Relaxed crystal structures

K2PtH4 (P42/mnm), relaxed in r2SCAN:
{"group": "P4_2/mnm", "cell": {"a": 5.582, "c": 8.109}, "sites": [["K", "4d", 0, 0.5, 0.25], ["Pt", "2a", 0, 0, 0], ["H", "4e", 0, 0, 0.2032], ["H", "4f", 0.2088, 0.2088, 0]]}

K2PtH2 (I4/mmm), relaxed in r2SCAN:
{"group": "I4/mmm", "cell": {"a": 4.117, "c": 12.032}, "sites": [["K", "4e", 0, 0, 0.3679], ["Pt", "2a", 0, 0, 0], ["H", "4e", 0, 0, 0.1383]]}

Ba2PtH4 (I4/mmm), relaxed in r2SCAN:
{"group": "I4/mmm", "cell": {"a": 4.1, "c": 14.537}, "sites": [["Ba", "4e", 0, 0, 0.3611], ["Pt", "2a", 0, 0, 0], ["H", "4e", 0, 0, 0.1138], ["H", "4d", 0, 0.5, 0.25]]}

Ca2PtH4 (I4/mmm), relaxed in r2SCAN:
{"group": "I4/mmm", "cell": {"a": 3.561, "c": 13.426}, "sites": [["Ca", "4e", 0, 0, 0.3522], ["Pt", "2a", 0, 0, 0], ["H", "4e", 0, 0, 0.1224], ["H", "4d", 0, 0.5, 0.25]]}

Ba2PtH2 (I4/mmm), relaxed in r2SCAN:
{"group": "I4/mmm", "cell": {"a": 4.067, "c": 13.915}, "sites": [["Ba", "4e", 0, 0, 0.3677], ["Pt", "2a", 0, 0, 0], ["H", "4d", 0, 0.5, 0.25]]}

Ca2PtH5 (Cmmm), relaxed in r2SCAN:
{"group": "Cmmm", "cell": {"a": 13.386, "b": 5.253, "c": 5.182}, "sites": [["Pt", "2a", 0, 0, 0], ["Pt", "2c", 0.5, 0, 0.5], ["Ca", "4g", 0.3475, 0, 0], ["Ca", "4h", 0.1489, 0, 0.5], ["H", "4g", 0.1229, 0, 0], ["H", "4h", 0.3768, 0, 0.5], ["H", "4i", 0, 0.3086, 0], ["H", "8m", 0.25, 0.25, 0.2513]]}

Sr2PtH5 (Cmmm), relaxed in r2SCAN:
{"group": "Cmmm", "cell": {"a": 14.062, "b": 5.635, "c": 5.51}, "sites": [["Pt", "2a", 0, 0, 0], ["Pt", "2c", 0.5, 0, 0.5], ["Sr", "4g", 0.3505, 0, 0], ["Sr", "4h", 0.145, 0, 0.5], ["H", "4g", 0.1172, 0, 0], ["H", "4h", 0.3824, 0, 0.5], ["H", "4i", 0, 0.2876, 0], ["H", "8m", 0.25, 0.25, 0.2527]]}
